Relaxed structures: I41/a SrMoO4(112) on R-3m RbHoO2(10-14)

1 cell of SrMoO4(112) on 2 of RbHoO2(10-14), with [11-1] along [1-210]; the film is strained by −0.3% and −2.4% in the plane and +1.4% along its normal. The learned potential PET-MAD placed the film on the substrate, for up to three pairs of terminations. DFT then relaxed up to 6 Å on each side of the interface, with the rest of the substrate held and the rest of the film rigid, and the same atoms of each slab alone.

The interface (16 Ho, 12 Mo, 80 O, 16 Rb and 12 Sr atoms), relaxed in r2SCAN+rVV10:
136
Lattice="6.891 0 0 0 7.5995 0 0 0 53.76" pbc="T T F"
Rb 1.731 4.194 7.151
Rb 5.176 4.194 7.151
O 3.442 6.556 7.447
O 6.887 6.556 7.447
Ho 1.721 0.349 7.712
Ho 5.166 0.349 7.712
O 3.443 1.918 7.819
O 6.889 1.918 7.819
O 1.721 0.527 9.892
O 5.167 0.527 9.892
Ho 3.444 2.07 10.099
Ho 6.89 2.07 10.099
Rb 0.003 5.758 10.101
Rb 3.448 5.758 10.101
O 1.721 3.526 10.384
O 5.167 3.526 10.384
O 0 2.098 12.441
O 3.446 2.098 12.441
Ho 1.723 3.588 12.693
Ho 5.168 3.588 12.693
Rb 1.723 7.388 12.693
Rb 5.168 7.388 12.693
O 0 5.078 12.944
O 3.446 5.078 12.944
O 1.723 3.661 14.983
O 5.168 3.661 14.983
Rb 0 1.351 15.235
Rb 3.446 1.351 15.235
Ho 0 5.151 15.235
Ho 3.446 5.151 15.235
O 1.723 6.641 15.487
O 5.168 6.641 15.487
O 0 5.223 17.525
O 3.446 5.223 17.525
Rb 1.723 2.913 17.777
Rb 5.168 2.913 17.777
Ho 1.723 6.713 17.777
Ho 5.168 6.713 17.777
O 0 0.603 18.029
O 3.446 0.603 18.029
O 1.723 6.785 20.068
O 5.168 6.785 20.068
Ho 0 0.675 20.319
Ho 3.446 0.675 20.319
Rb 0 4.475 20.319
Rb 3.446 4.475 20.319
O 1.723 2.165 20.571
O 5.168 2.165 20.571
O 3.451 0.745 22.59
O 6.886 0.746 22.604
Ho 1.727 2.226 22.865
Ho 5.166 2.217 22.865
Rb 5.179 6.033 22.937
Rb 1.701 6.074 22.904
O 0.003 3.739 23.195
O 3.451 3.771 23.196
O 1.757 2.235 25.035
O 5.141 2.222 25.097
Ho 0.008 3.619 25.44
Ho 3.469 3.669 25.438
Rb 3.422 7.533 25.415
Rb 6.769 0.014 25.542
O 5.217 5.102 25.886
O 1.705 4.795 26.267
O 1.718 0.413 27.27
O 4.796 0.489 27.706
O 6.705 2.626 27.741
O 4.017 3.311 27.95
Mo 5.181 2.033 28.44
Sr 5.19 5.694 28.35
Sr 1.744 3.963 28.637
Mo 1.827 0.063 28.935
O 2.911 6.234 29.04
O 0.172 7.173 29.387
O 2.334 1.644 29.605
O 6.519 4.322 30.039
O 5.231 1.797 30.193
O 2.535 4.384 31.034
O 4.773 6.158 31.207
O 2.16 7.295 31.53
Sr 6.568 0.186 31.817
Mo 6.576 4 31.79
Mo 3.159 5.838 31.828
Sr 3.149 2.074 31.868
O 0.669 2.554 32.047
O 5.006 3.616 32.517
O 0.336 5.411 32.649
O 4.523 0.535 33.298
O 3.188 5.527 33.58
O 0.499 0.663 34.216
O 2.732 2.421 34.379
O 0.134 3.496 34.838
Mo 4.561 0.196 35.046
Mo 1.142 2.064 35.087
Sr 4.577 3.986 35.066
Sr 1.126 5.873 35.065
O 5.57 6.366 35.299
O 2.97 7.442 35.751
O 5.199 1.598 35.918
O 2.516 4.335 36.552
O 1.18 1.728 36.834
O 5.383 4.463 37.47
O 0.724 6.22 37.633
O 5.017 7.295 38.092
Sr 2.57 0.187 38.32
Sr 6.01 2.074 38.318
Mo 2.553 3.996 38.3
Mo 6.026 5.864 38.34
O 3.562 2.566 38.553
O 0.963 3.642 39.005
O 3.191 5.398 39.172
O 0.508 0.535 39.806
O 6.064 5.527 40.088
O 3.375 0.663 40.724
O 5.603 2.408 40.889
O 3.02 3.509 41.388
Mo 0.565 0.211 41.545
Mo 4.017 2.06 41.602
Sr 0.549 4.021 41.576
Sr 4.011 5.856 41.603
O 1.565 6.379 41.808
O 5.881 7.417 42.259
O 1.165 1.651 42.387
O 5.399 4.261 43.08
O 4.04 1.647 43.332
O 1.31 4.491 44
O 3.581 6.34 44.128
Sr 5.534 0.112 44.74
Sr 1.928 2.22 44.687
O 1.048 7.464 44.699
Mo 5.434 3.944 44.846
Mo 1.993 5.933 44.845
O 6.412 2.476 45.216
O 3.83 3.559 45.434
O 5.992 5.396 45.653
O 2.202 5.657 46.507

The strained slab of I41/a SrMoO4(112) alone (12 Mo, 48 O and 12 Sr atoms), relaxed in r2SCAN+rVV10:
72
Lattice="6.891 0 0 0 7.5995 0 0 0 33.6" pbc="T T F"
O 1.511 0.419 6.997
O 4.594 0.691 7.856
O 6.768 2.509 8.075
O 4.189 3.599 8.297
Mo 1.715 0.15 8.661
Mo 5.167 2.133 8.671
Sr 1.779 3.863 8.797
Sr 5.063 5.968 8.751
O 2.665 6.221 8.814
O 0.124 7.335 9.37
O 2.389 1.598 9.507
O 6.556 4.425 10.164
O 5.204 1.812 10.436
O 2.534 4.428 11.102
O 4.717 6.253 11.235
O 2.144 7.298 11.68
Sr 6.588 0.22 11.891
Sr 3.156 2.058 11.918
Mo 6.581 4.021 11.896
Mo 3.14 5.864 11.948
O 0.686 2.574 12.122
O 4.992 3.679 12.604
O 0.334 5.424 12.77
O 4.53 0.542 13.405
O 3.195 5.534 13.687
O 0.506 0.669 14.323
O 2.739 2.427 14.486
O 0.141 3.502 14.945
Mo 4.568 0.202 15.153
Mo 1.149 2.071 15.194
Sr 4.584 3.993 15.173
Sr 1.133 5.88 15.171
O 5.577 6.372 15.406
O 2.977 7.448 15.858
O 5.206 1.604 16.025
O 2.522 4.341 16.659
O 1.187 1.734 16.941
O 5.39 4.469 17.577
O 0.731 6.226 17.74
O 5.024 7.302 18.199
Sr 2.576 0.193 18.427
Sr 6.016 2.08 18.425
Mo 2.56 4.002 18.406
Mo 6.032 5.87 18.447
O 3.569 2.573 18.66
O 0.969 3.648 19.111
O 3.198 5.404 19.279
O 0.515 0.542 19.913
O 6.071 5.534 20.195
O 3.382 0.669 20.83
O 5.61 2.414 20.996
O 3.026 3.515 21.495
Mo 0.572 0.218 21.652
Mo 4.024 2.066 21.709
Sr 0.556 4.028 21.683
Sr 4.018 5.862 21.71
O 1.572 6.385 21.915
O 5.888 7.423 22.366
O 1.172 1.658 22.494
O 5.406 4.268 23.187
O 4.047 1.653 23.439
O 1.317 4.497 24.107
O 3.588 6.346 24.235
Sr 5.541 0.118 24.847
Sr 1.935 2.226 24.794
O 1.054 7.47 24.806
Mo 5.441 3.95 24.953
Mo 2 5.939 24.952
O 6.419 2.482 25.323
O 3.837 3.565 25.541
O 5.999 5.402 25.76
O 2.209 5.663 26.613
